Relaxed structures from a DFT study of W on Ga's site in InGaAs2 (P-4m2)

They can include metastable forms and reference structures, such as a clean host or a free molecule. Learned potentials proposed many of the starting structures, and made any amorphous part.

A periodic cell (As128Ga63In64W, charge +1, net moment 2 μB), relaxed in HSE06:
256
Lattice="-16.6389 0 11.8529 16.6389 0 11.8529 0 16.6389 -11.8529" pbc="T T T"
As -0.009 14.55 -10.259
As -2.09 16.631 -7.52
In -0.006 12.475 -5.93
In -4.173 16.637 -5.918
In 8.331 16.637 -5.918
As 0 6.24 -4.333
As -4.161 10.398 -4.331
As -0.001 10.399 -4.333
As 4.159 10.399 -4.333
As -8.324 14.561 -4.328
As -4.164 14.556 -4.33
As 0.002 14.555 -4.335
As 4.156 14.555 -4.335
As 8.322 14.556 -4.33
Ga -2.076 6.244 -2.962
Ga 2.079 6.249 -2.97
Ga -6.24 10.399 -2.963
Ga -2.082 10.403 -2.966
Ga 2.079 10.405 -2.967
Ga 6.24 10.403 -2.966
Ga -6.244 14.558 -2.96
Ga -2.085 14.563 -2.964
Ga 2.079 14.563 -2.962
Ga 6.243 14.563 -2.964
Ga 10.403 14.558 -2.96
As -2.083 8.323 -1.597
As 2.079 8.324 -1.598
As -6.239 12.478 -1.595
As -2.079 12.482 -1.598
As 2.079 12.482 -1.598
As 6.238 12.483 -1.598
In -4.165 4.165 0.003
In 0.005 4.186 -0.014
In 4.153 4.186 -0.014
In -4.162 8.323 -0.001
In -0.002 8.331 -0.008
In 4.161 8.331 -0.008
In 8.321 8.324 -0.001
In -8.318 12.475 -0.001
In -4.159 12.481 -0.002
In 0 12.484 -0.003
In 4.159 12.484 -0.003
In 8.318 12.481 -0.002
In 12.477 12.475 -0.001
In -12.485 16.613 -0.014
In -8.316 16.633 0.004
In 12.474 16.634 0.004
As -4.169 2.08 1.593
As 0.005 2.08 1.618
As 4.152 2.08 1.619
As -8.322 6.24 1.595
As -4.165 6.244 1.595
As -0.009 6.249 1.594
As 4.167 6.249 1.594
As 8.324 6.244 1.595
As -12.478 10.396 1.594
As -8.32 10.397 1.594
As -4.161 10.402 1.594
As -0.002 10.403 1.593
As 4.16 10.403 1.593
As 8.32 10.402 1.594
As 12.478 10.397 1.594
As -12.472 14.55 1.594
As -8.315 14.555 1.595
As -4.159 14.558 1.595
As -0.001 14.559 1.596
As 4.159 14.559 1.596
As 8.317 14.559 1.595
As 12.474 14.555 1.595
Ga 2.079 6.28 2.934
Ga -14.56 14.519 2.934
Ga -6.248 2.08 2.971
Ga -2.121 2.08 2.992
W 2.079 2.08 2.964
Ga 6.279 2.08 2.992
Ga -10.4 6.239 2.963
Ga -6.245 6.242 2.965
Ga -2.091 6.25 2.963
Ga 10.403 6.242 2.965
Ga 6.249 6.25 2.963
Ga -10.398 10.395 2.961
Ga -6.24 10.399 2.963
Ga -2.082 10.404 2.961
Ga 2.079 10.407 2.956
Ga 6.241 10.404 2.961
Ga 10.399 10.399 2.963
Ga -10.39 14.549 2.963
Ga 14.548 14.549 2.963
Ga -6.236 14.557 2.965
Ga -2.08 14.559 2.963
Ga 2.079 14.56 2.962
Ga 6.239 14.56 2.963
Ga 10.394 14.557 2.965
As 2.079 0.007 4.308
As -6.244 4.161 4.333
As -2.09 4.168 4.333
As 2.079 4.154 4.309
As 6.248 4.168 4.333
As -10.399 8.318 4.331
As -6.243 8.32 4.333
As -2.084 8.324 4.331
As 2.079 8.328 4.334
As 6.243 8.324 4.331
As 10.401 8.32 4.332
As -14.56 12.471 4.334
As -10.396 12.474 4.331
As -6.238 12.479 4.333
As -2.081 12.481 4.331
As 2.079 12.48 4.331
As 6.239 12.481 4.331
As 10.396 12.479 4.333
As 14.554 12.474 4.331
As -10.391 16.631 4.333
In -8.325 0 5.929
In -0.027 0.006 5.941
In 4.186 0.006 5.941
In -8.325 4.16 5.929
In -4.173 4.161 5.935
In -0.027 4.154 5.941
In 4.186 4.154 5.941
In 8.331 4.161 5.935
In 12.483 4.16 5.929
In -12.479 8.32 5.924
In -8.322 8.318 5.928
In -4.164 8.322 5.927
In -0.006 8.324 5.923
In 4.164 8.324 5.923
In 8.323 8.322 5.927
In 12.481 8.318 5.928
In 16.638 8.32 5.924
In -12.474 12.475 5.923
In -8.316 12.477 5.927
In -4.158 12.48 5.928
In -0.001 12.478 5.924
In 4.16 12.478 5.924
In 8.317 12.48 5.928
In 12.474 12.477 5.927
As -12.48 2.08 7.519
As -8.324 2.08 7.524
As -4.165 2.08 7.524
As -0.001 2.08 7.531
As 4.159 2.08 7.531
As 8.323 2.08 7.524
As 12.482 2.08 7.524
As -12.48 6.24 7.52
As -8.323 6.238 7.525
As -4.164 6.242 7.523
As 0.002 6.244 7.518
As 4.156 6.244 7.518
As 8.322 6.242 7.523
As 12.482 6.238 7.525
As -8.319 10.398 7.521
As -4.161 10.4 7.521
As -0.001 10.399 7.52
As 4.159 10.399 7.52
As 8.32 10.4 7.521
As -4.157 14.561 7.525
As 0 14.559 7.52
As 4.159 14.559 7.52
Ga -10.404 2.08 8.888
Ga -6.246 2.08 8.894
Ga -2.09 2.08 8.897
Ga 2.079 2.08 8.901
Ga 6.248 2.08 8.897
Ga 10.404 2.08 8.894
Ga -10.404 6.244 8.891
Ga -6.244 6.241 8.893
Ga -2.085 6.235 8.889
Ga 2.079 6.236 8.891
Ga 6.243 6.236 8.889
Ga 10.403 6.241 8.893
Ga -6.24 10.399 8.89
Ga -2.081 10.396 8.887
Ga 2.079 10.394 8.886
Ga 6.24 10.395 8.887
Ga 2.079 14.55 8.883
Ga -2.076 14.555 8.891
Ga 6.235 14.555 8.891
As -14.56 4.16 10.249
As -10.396 0.003 10.262
As -6.24 0 10.259
As -2.081 0 10.259
As 2.079 0 10.261
As 6.239 0 10.259
As 10.399 0 10.259
As -10.396 4.157 10.262
As -6.24 4.16 10.259
As -2.081 4.16 10.259
As 2.079 4.16 10.261
As 6.239 4.16 10.259
As 10.399 4.16 10.259
As 14.554 4.157 10.261
As -10.397 8.323 10.256
As -6.239 8.32 10.258
As -2.079 8.316 10.255
As 2.079 8.316 10.255
As 6.237 8.316 10.255
As 10.398 8.32 10.258
As -6.241 12.478 10.258
As -2.083 12.476 10.256
As 2.079 12.475 10.255
As 6.242 12.476 10.256
In -0.002 12.467 11.845
In 4.161 12.467 11.845
In 0.005 16.612 11.838
In -4.162 -0.001 11.855
In -0.002 0 11.855
In 4.16 0 11.856
In 8.32 -0.001 11.855
In -8.316 4.165 11.856
In -4.162 4.16 11.855
In -0.002 4.159 11.856
In 4.16 4.159 11.856
In 8.32 4.16 11.855
In -4.159 8.317 11.851
In 0 8.315 11.85
In 4.159 8.315 11.85
In 8.318 8.317 11.851
As -8.312 2.08 13.446
As -4.16 2.08 13.448
As -0.001 2.08 13.449
As 4.159 2.08 13.449
As 8.318 2.08 13.448
As -4.159 6.24 13.448
As -0.001 6.239 13.448
As 4.159 6.239 13.448
As -0.002 10.396 13.447
Ga -6.233 2.08 14.824
Ga -2.08 2.08 14.817
Ga 2.079 2.08 14.816
Ga 6.238 2.08 14.817
Ga -2.08 6.239 14.816
Ga 2.079 6.239 14.815
Ga -2.082 10.395 14.814
Ga 2.079 10.392 14.809
As -6.237 -0.001 16.186
As -2.08 0 16.184
As 2.079 0 16.183
As 6.239 0 16.184
As 10.395 -0.001 16.186
As -6.237 4.161 16.186
As -2.08 4.16 16.184
As 2.079 4.16 16.183
As 6.239 4.16 16.184
As -2.081 8.318 16.184
As 2.079 8.319 16.184
In -4.156 0 17.782
In 0 -0.001 17.777
In 4.159 -0.001 17.777
In 0 4.161 17.777
In 4.159 4.161 17.777
As -0.001 2.08 19.371
Ga -2.077 2.08 20.741
Ga 2.079 2.08 20.731
As -2.084 0.003 22.114
As 2.079 0 22.101

A periodic cell (As128Ga63In64W, charge +1, net moment 2 μB), relaxed in DD-r2SCAN (8% exact exchange):
256
Lattice="-16.578 0 11.8196 16.578 0 11.8196 0 16.578 -11.8196" pbc="T T T"
As -0.008 14.497 -10.226
As -2.082 16.57 -7.503
In -0.001 8.29 -5.912
In -0.006 12.429 -5.913
In -4.157 16.576 -5.901
In 8.3 16.576 -5.901
As 0 6.217 -4.317
As -4.146 10.36 -4.315
As -0.001 10.361 -4.316
As 4.144 10.361 -4.316
As -8.293 14.507 -4.313
As -4.148 14.503 -4.314
As 0.002 14.5 -4.318
As 4.141 14.5 -4.317
As 8.292 14.503 -4.314
Ga -2.069 6.222 -2.954
Ga 2.072 6.226 -2.961
Ga -6.217 10.361 -2.955
Ga -2.074 10.365 -2.957
Ga 2.072 10.366 -2.958
Ga 6.217 10.365 -2.957
Ga -6.221 14.504 -2.952
Ga -2.078 14.509 -2.955
Ga 2.072 14.509 -2.952
Ga 6.221 14.509 -2.955
Ga 10.364 14.504 -2.952
As -2.076 8.292 -1.595
As 2.072 8.293 -1.596
As -6.217 12.433 -1.594
As -2.071 12.437 -1.597
As 2.072 12.436 -1.596
As 6.215 12.437 -1.597
In -4.15 4.15 0.003
In 0.003 4.171 -0.015
In 4.141 4.171 -0.015
In -4.147 8.293 0
In -0.002 8.301 -0.008
In 4.146 8.301 -0.008
In 8.291 8.293 0
In -8.287 12.429 0
In -4.144 12.435 -0.001
In -0.001 12.438 -0.002
In 4.144 12.438 -0.002
In 8.288 12.435 -0.001
In 12.431 12.429 0
In -12.437 16.551 -0.015
In -8.285 16.573 0.003
In 12.428 16.573 0.003
As -4.154 2.072 1.592
As 0.002 2.072 1.614
As 4.142 2.072 1.614
As -8.291 6.217 1.595
As -4.15 6.221 1.595
As -0.008 6.226 1.593
As 4.152 6.225 1.593
As 8.293 6.221 1.595
As -12.433 10.358 1.593
As -8.289 10.359 1.594
As -4.146 10.363 1.594
As -0.002 10.365 1.593
As 4.145 10.365 1.593
As 8.289 10.363 1.594
As 12.432 10.359 1.594
As -12.426 14.497 1.593
As -8.285 14.502 1.595
As -4.144 14.505 1.595
As -0.001 14.506 1.595
As 4.144 14.506 1.595
As 8.287 14.505 1.595
As 12.428 14.502 1.595
Ga 2.072 6.258 2.928
Ga 2.072 10.369 2.948
Ga -14.506 14.464 2.928
Ga -6.225 2.072 2.963
Ga -2.114 2.072 2.982
W 2.072 2.072 2.955
Ga 6.258 2.072 2.982
Ga -10.362 6.216 2.955
Ga -6.222 6.219 2.957
Ga -2.083 6.227 2.955
Ga 6.226 6.227 2.955
Ga 10.365 6.219 2.957
Ga -10.36 10.357 2.953
Ga -6.217 10.361 2.955
Ga -2.075 10.365 2.953
Ga 6.218 10.365 2.953
Ga 10.361 10.361 2.955
Ga -10.352 14.496 2.955
Ga -6.213 14.504 2.957
Ga -2.072 14.506 2.955
Ga 2.072 14.506 2.954
Ga 6.216 14.506 2.955
Ga 10.356 14.504 2.957
Ga 14.495 14.496 2.955
As 2.072 0.002 4.297
As -6.221 4.146 4.317
As 2.072 4.142 4.297
As -2.082 4.152 4.317
As 6.225 4.152 4.317
As -10.361 8.288 4.316
As -6.22 8.289 4.317
As -2.077 8.293 4.316
As 2.072 8.298 4.319
As 6.22 8.293 4.316
As 10.363 8.289 4.317
As -14.506 12.424 4.319
As -10.358 12.429 4.316
As -6.215 12.433 4.317
As -2.073 12.435 4.316
As 2.072 12.434 4.316
As 6.217 12.435 4.316
As 10.358 12.433 4.317
As 14.501 12.429 4.316
As -10.353 16.57 4.317
In -8.294 0 5.912
In -0.027 0.003 5.926
In 4.17 0.003 5.926
In -12.434 4.146 5.908
In -8.294 4.145 5.912
In -4.157 4.146 5.918
In -0.027 4.141 5.926
In 4.17 4.141 5.926
In 8.3 4.146 5.918
In 12.437 4.145 5.912
In -12.433 8.29 5.908
In -8.291 8.288 5.912
In -4.149 8.291 5.911
In -0.006 8.294 5.907
In 4.149 8.294 5.907
In 8.292 8.291 5.911
In 12.435 8.288 5.912
In -12.429 12.429 5.907
In -8.286 12.431 5.911
In -4.143 12.434 5.912
In -0.001 12.433 5.908
In 4.145 12.433 5.908
In 8.287 12.434 5.912
In 12.429 12.431 5.911
As -12.434 2.072 7.501
As -8.292 2.072 7.506
As -4.149 2.072 7.507
As 0 2.072 7.513
As 4.144 2.072 7.513
As 8.292 2.072 7.507
As 12.435 2.072 7.506
As -12.434 6.217 7.503
As -8.293 6.215 7.507
As -4.148 6.22 7.506
As 0.002 6.222 7.502
As 4.141 6.222 7.502
As 8.292 6.22 7.506
As 12.436 6.215 7.507
As -8.289 10.36 7.504
As -4.146 10.362 7.504
As -0.001 10.362 7.503
As 4.144 10.362 7.503
As 8.289 10.362 7.504
As -4.142 14.507 7.507
As 0 14.505 7.503
As 4.144 14.505 7.503
Ga -10.365 2.072 8.863
Ga -6.222 2.072 8.868
Ga -2.082 2.072 8.872
Ga 2.072 2.072 8.876
Ga 6.225 2.072 8.872
Ga 10.365 2.072 8.869
Ga -10.365 6.222 8.865
Ga -6.221 6.218 8.868
Ga -2.078 6.213 8.865
Ga 2.072 6.213 8.867
Ga 6.221 6.213 8.865
Ga 10.364 6.218 8.868
Ga -6.217 10.361 8.865
Ga -2.074 10.357 8.862
Ga 2.072 10.356 8.861
Ga 6.217 10.357 8.862
Ga -2.069 14.501 8.865
Ga 2.072 14.497 8.858
Ga 6.212 14.501 8.865
As -10.356 0.003 10.228
As -6.217 0 10.226
As -2.073 0 10.227
As 2.072 0 10.229
As 6.217 0 10.227
As 10.36 0 10.227
As -14.506 4.144 10.217
As -10.356 4.142 10.228
As -6.217 4.145 10.226
As -2.073 4.144 10.227
As 2.072 4.145 10.229
As 6.217 4.144 10.227
As 10.36 4.145 10.227
As 14.5 4.142 10.228
As -10.359 8.292 10.224
As -6.217 8.29 10.226
As -2.072 8.286 10.223
As 2.072 8.286 10.224
As 6.215 8.286 10.223
As 10.36 8.29 10.226
As -6.218 12.433 10.226
As -2.076 12.43 10.224
As 2.072 12.43 10.223
As 6.219 12.43 10.224
In -4.146 -0.001 11.822
In -0.002 0 11.822
In 4.145 0 11.823
In 8.289 -0.001 11.822
In -8.285 4.15 11.823
In -4.146 4.145 11.822
In -0.002 4.144 11.822
In 4.145 4.144 11.822
In 8.289 4.145 11.822
In -4.144 8.287 11.818
In -0.001 8.285 11.818
In 4.144 8.285 11.818
In 8.288 8.287 11.818
In -0.002 12.422 11.812
In 4.146 12.422 11.812
In 0.003 16.551 11.804
As -8.28 2.072 13.411
As -4.144 2.072 13.414
As -0.001 2.072 13.415
As 4.144 2.072 13.415
As 8.287 2.072 13.414
As -4.144 6.217 13.414
As -0.001 6.216 13.415
As 4.144 6.216 13.415
As -0.002 10.358 13.413
Ga -6.209 2.072 14.782
Ga -2.072 2.072 14.776
Ga 2.072 2.072 14.775
Ga 6.215 2.072 14.776
Ga -2.072 6.216 14.775
Ga 2.072 6.216 14.773
Ga -2.075 10.357 14.773
Ga 2.072 10.353 14.767
As -6.214 -0.001 16.137
As -2.072 0 16.135
As 2.072 0 16.135
As 6.216 0 16.135
As 10.357 -0.001 16.137
As -6.214 4.146 16.137
As -2.072 4.144 16.135
As 2.072 4.145 16.135
As 6.216 4.144 16.135
As -2.073 8.288 16.135
As 2.072 8.288 16.135
In -4.141 0 17.732
In 0 -0.001 17.727
In 4.144 -0.001 17.727
In 0 4.146 17.727
As -0.001 2.072 19.321
Ga -2.069 2.072 20.682
Ga 2.072 2.072 20.674
As -2.078 0.003 22.047
As 2.072 0 22.037

A periodic cell (As128Ga63In64W, charge +1, net moment 2 μB), relaxed in r2SCAN:
256
Lattice="-16.6121 0 11.8449 16.6121 0 11.8449 0 16.6121 -11.8449" pbc="T T T"
As -0.008 14.527 -10.247
As -2.086 16.605 -7.52
In -0.006 12.454 -5.925
In 8.317 16.61 -5.914
As 0 6.23 -4.325
As -4.154 10.382 -4.324
As -0.001 10.382 -4.324
As 4.153 10.382 -4.324
As -8.31 14.537 -4.321
As -4.157 14.533 -4.322
As 0.002 14.53 -4.326
As 4.15 14.53 -4.326
As 8.309 14.533 -4.322
Ga -2.073 6.234 -2.961
Ga 2.076 6.238 -2.967
Ga -6.23 10.383 -2.961
Ga -2.078 10.386 -2.964
Ga 2.076 10.387 -2.965
Ga 6.23 10.386 -2.964
Ga -6.234 14.534 -2.958
Ga -2.082 14.54 -2.961
Ga 2.076 14.539 -2.959
Ga 6.234 14.54 -2.961
Ga 10.386 14.534 -2.958
As -2.08 8.309 -1.6
As 2.076 8.31 -1.601
As -6.229 12.458 -1.598
As -2.076 12.462 -1.601
As 2.076 12.462 -1.601
As 6.228 12.462 -1.601
In -4.158 4.158 0.003
In 0.002 4.178 -0.014
In 4.149 4.178 -0.014
In -4.156 8.31 -0.001
In -0.002 8.317 -0.008
In 4.154 8.317 -0.008
In 8.308 8.31 0
In -8.304 12.455 0
In -4.153 12.461 -0.001
In -0.001 12.463 -0.002
In 4.153 12.463 -0.002
In 8.305 12.461 -0.001
In 12.456 12.455 0
In -12.463 16.587 -0.014
In -8.302 16.607 0.004
In 12.454 16.607 0.003
As -4.163 2.077 1.596
As 0.006 2.077 1.621
As 4.145 2.076 1.622
As -8.308 6.23 1.599
As -4.158 6.233 1.599
As -0.008 6.238 1.598
As 4.16 6.238 1.598
As 8.31 6.234 1.599
As -12.458 10.379 1.598
As -8.306 10.38 1.598
As -4.154 10.385 1.598
As -0.002 10.386 1.597
As 4.154 10.386 1.597
As 8.306 10.385 1.598
As 12.458 10.38 1.598
As -12.452 14.527 1.598
As -8.302 14.531 1.599
As -4.152 14.535 1.599
As 0 14.536 1.6
As 4.153 14.536 1.599
As 8.304 14.535 1.599
As 12.454 14.532 1.599
Ga 2.076 6.27 2.936
Ga -14.536 14.495 2.936
Ga -6.238 2.077 2.969
Ga -2.118 2.077 2.987
W 2.076 2.077 2.962
Ga 6.269 2.076 2.987
Ga -10.383 6.229 2.961
Ga -6.234 6.231 2.963
Ga -2.087 6.239 2.962
Ga 6.239 6.239 2.962
Ga 10.386 6.232 2.963
Ga -10.381 10.378 2.96
Ga -6.23 10.382 2.962
Ga -2.079 10.387 2.96
Ga 2.076 10.39 2.954
Ga 6.231 10.387 2.96
Ga 10.382 10.383 2.961
Ga -10.373 14.526 2.962
Ga -6.226 14.533 2.963
Ga -2.077 14.536 2.961
Ga 2.076 14.536 2.96
Ga 6.229 14.536 2.961
Ga 10.378 14.534 2.963
Ga 14.525 14.526 2.962
As 2.076 0.007 4.302
As 2.076 4.146 4.302
As -6.234 4.154 4.326
As -2.086 4.161 4.325
As 6.238 4.161 4.325
As -10.382 8.304 4.324
As -6.232 8.306 4.325
As -2.081 8.311 4.324
As 2.076 8.316 4.327
As 6.233 8.311 4.324
As 10.384 8.307 4.325
As -14.536 12.45 4.327
As -10.379 12.454 4.324
As -6.228 12.458 4.325
As -2.077 12.46 4.324
As 2.076 12.46 4.324
As 6.23 12.461 4.324
As 10.38 12.459 4.325
As 14.531 12.455 4.324
As -10.374 16.605 4.325
In -8.311 0 5.925
In -4.165 -0.002 5.931
In -0.026 0.003 5.937
In 4.177 0.003 5.937
In -12.46 4.154 5.92
In -8.311 4.153 5.925
In -4.165 4.155 5.931
In -0.026 4.15 5.938
In 4.177 4.15 5.937
In 8.317 4.155 5.931
In 12.463 4.153 5.925
In -12.459 8.307 5.92
In -8.308 8.305 5.924
In -4.157 8.308 5.924
In -0.006 8.311 5.92
In 4.158 8.311 5.919
In 8.309 8.308 5.923
In 12.461 8.305 5.924
In 16.611 8.307 5.92
In -12.454 12.454 5.919
In -8.303 12.457 5.923
In -4.151 12.46 5.924
In -0.001 12.458 5.921
In 4.153 12.458 5.92
In 8.304 12.46 5.924
In 12.455 12.457 5.923
As -12.459 2.076 7.519
As -8.309 2.076 7.524
As -4.158 2.077 7.524
As 0 2.077 7.53
As 4.152 2.077 7.53
As 8.309 2.076 7.524
As 12.461 2.076 7.523
As -12.46 6.23 7.52
As -8.31 6.228 7.524
As -4.157 6.232 7.523
As 0.002 6.235 7.519
As 4.15 6.235 7.519
As 8.309 6.232 7.523
As 12.462 6.228 7.524
As -8.306 10.382 7.521
As -4.154 10.383 7.522
As -0.001 10.383 7.521
As 4.153 10.383 7.521
As 8.306 10.383 7.521
As -4.15 14.537 7.524
As 0 14.535 7.52
As 4.152 14.535 7.52
Ga -10.387 2.076 8.882
Ga -6.235 2.076 8.888
Ga -2.086 2.076 8.89
Ga 2.076 2.077 8.894
Ga 6.238 2.077 8.89
Ga 10.387 2.076 8.887
Ga -10.387 6.234 8.884
Ga -6.234 6.231 8.887
Ga -2.082 6.225 8.884
Ga 2.076 6.226 8.886
Ga 6.234 6.226 8.883
Ga 10.386 6.231 8.887
Ga -6.23 10.382 8.884
Ga -2.078 10.379 8.881
Ga 2.076 10.378 8.88
Ga 6.23 10.379 8.881
Ga -2.073 14.531 8.884
Ga 2.076 14.527 8.878
Ga 6.225 14.531 8.884
As -10.378 0.003 10.249
As -6.23 0 10.248
As -2.077 0 10.248
As 2.076 0 10.249
As 6.229 0 10.248
As 10.381 0 10.247
As -14.536 4.153 10.238
As -10.378 4.15 10.249
As -6.23 4.153 10.248
As -2.077 4.153 10.248
As 2.076 4.153 10.249
As 6.229 4.153 10.248
As 10.381 4.153 10.247
As 14.53 4.15 10.248
As -10.38 8.309 10.245
As -6.229 8.307 10.247
As -2.076 8.303 10.244
As 2.076 8.304 10.245
As 6.228 8.303 10.244
As 10.381 8.307 10.246
As -6.231 12.458 10.246
As -2.08 12.456 10.245
As 2.076 12.455 10.244
As 6.232 12.456 10.245
In -4.154 -0.001 11.847
In -0.001 0 11.847
In 4.153 0 11.847
In 8.306 -0.001 11.847
In -8.302 4.158 11.849
In -4.155 4.154 11.848
In -0.001 4.153 11.848
In 4.153 4.153 11.847
In 8.306 4.154 11.847
In -4.153 8.304 11.844
In -0.001 8.302 11.843
In 4.153 8.302 11.843
In 8.305 8.304 11.843
In -0.002 12.448 11.837
In 4.154 12.448 11.837
In 0.002 16.587 11.831
As -8.297 2.076 13.441
As -4.153 2.076 13.444
As -0.001 2.076 13.445
As 4.153 2.076 13.444
As 8.305 2.076 13.444
As -4.152 6.23 13.444
As 0 6.229 13.445
As 4.153 6.229 13.444
As -0.002 10.379 13.442
Ga -6.222 2.076 14.814
Ga -2.076 2.076 14.808
Ga 2.076 2.076 14.806
Ga 6.228 2.076 14.808
Ga -2.077 6.229 14.806
Ga 2.076 6.229 14.805
Ga -2.079 10.378 14.805
Ga 2.076 10.375 14.799
As -6.227 -0.001 16.17
As -2.077 0 16.168
As 2.076 0 16.168
As 6.229 0 16.168
As 10.379 -0.001 16.17
As -6.227 4.154 16.17
As -2.077 4.153 16.168
As 2.076 4.153 16.168
As 6.229 4.153 16.168
As -2.077 8.305 16.169
As 2.076 8.305 16.169
In -4.149 0 17.77
In 0 -0.001 17.765
In 4.152 -0.001 17.765
In 0 4.154 17.765
As -0.001 2.076 19.363
Ga -2.074 2.076 20.726
Ga 2.076 2.076 20.719
As -2.082 0.003 22.093
As 2.076 0 22.083
